Relaxed surfaces of AuHg2GaTe4 (I-42m)

Miller indices refer to the conventional cell with roughly a = 6.4 Å, c = 12.5 Å. A slab's termination, or an adsorbate's site, needn't be the most stable one. Unless it was free, the lattice is the bulk crystal's, which may come from another functional.

A (001) slab (2 Au, 2 Ga, 4 Hg and 8 Te atoms), relaxed in r2SCAN+rVV10 with the first 8 atoms held:
16
Lattice="6.3524 0 0 0 6.3524 0 0 0 25.4969" pbc="T T F"
Hg 3.176 0 10.308
Hg 0 3.176 10.308
Te 1.551 1.551 12.011
Te 4.801 4.801 12.011
Ga 0 0 13.486
Au 3.176 3.176 13.486
Te 4.801 1.551 14.961
Te 1.551 4.801 14.961
Ga 3.176 3.176 6.451
Au 0 0 8.224
Te 4.552 1.8 8.576
Te 1.8 4.552 8.576
Hg 3.176 0 16.698
Hg 0 3.176 16.698
Te 2.192 2.192 18.31
Te 4.161 4.161 18.31

A (101) slab (6 Au, 6 Ga, 12 Hg and 24 Te atoms), relaxed in r2SCAN+rVV10:
48
Lattice="6.3524 0 0 0 14.211 0 0 0 31.3073" pbc="T T F"
Te 5.184 5.155 7.689
Te 1.868 11.996 7.782
Au 6.318 13.637 8.323
Hg 3.219 4.084 9.042
Te 1.631 7.635 9.093
Te 4.333 0.823 9.192
Hg 0.361 10.097 9.178
Ga 6.293 5.799 9.936
Ga 3.143 12.803 9.933
Te 1.286 3.627 10.804
Te 4.653 10.804 10.84
Hg 6.171 1.02 11.279
Hg 3.056 8.485 11.327
Te 4.791 6.381 12.027
Te 1.638 13.315 12.072
Au 3.164 4.287 12.639
Au 6.33 11.314 12.973
Te 4.861 2.291 13.519
Te 1.621 9.271 13.64
Hg 3.197 0.168 14.196
Hg 0.02 7.016 14.276
Te 1.62 4.812 14.907
Te 4.656 12.031 14.974
Ga 0.009 2.846 15.645
Ga 3.185 9.952 15.662
Te 1.48 0.767 16.333
Te 4.796 7.986 16.4
Hg 3.196 5.782 17.031
Hg 0.021 12.63 17.112
Te 4.797 3.526 17.667
Te 1.684 10.507 17.789
Au 3.154 1.484 18.334
Au 6.34 8.51 18.668
Te 4.815 13.694 19.236
Te 1.614 6.417 19.28
Hg 6.232 4.313 19.981
Hg 2.995 11.778 20.028
Te 1.477 1.994 20.468
Te 4.462 9.171 20.504
Ga 3.117 6.999 21.372
Ga 6.319 14.206 21.374
Hg 3.538 2.701 22.129
Te 1.157 11.975 22.115
Te 4.808 5.162 22.215
Hg 0.043 8.714 22.265
Au 3.142 13.371 22.985
Te 5.045 0.802 23.526
Te 2.008 7.643 23.618

A (110) slab (3 Au, 3 Ga, 6 Hg and 12 Te atoms), relaxed in r2SCAN+rVV10 with the first 8 atoms held:
24
Lattice="7.7831 0 0 -2.5983 7.3366 0 0 0 25.5418" pbc="T T F"
Ga 0 0 11.622
Te 2.471 0.94 11.622
Au 2.592 3.668 11.622
Te 5.123 4.694 11.622
Te 6.578 0.851 13.816
Hg 3.892 0 13.868
Hg -1.299 3.668 13.868
Te 1.388 4.52 13.92
Te 2.605 1.017 6.899
Te 5.096 4.541 6.899
Ga 2.914 3.441 7.745
Au -2.181 7.042 7.704
Hg 3.81 0.09 9.262
Hg 6.372 3.715 9.262
Te 1.303 4.58 9.394
Te 6.534 0.882 9.488
Te 2.438 0.999 16.085
Ga 2.632 3.64 16.11
Te 5.057 4.705 16.085
Au 7.397 0.273 16.308
Hg -1.043 3.242 17.704
Hg 1.781 7.237 17.704
Te 1.457 4.47 18.281
Te 6.705 0.762 18.841
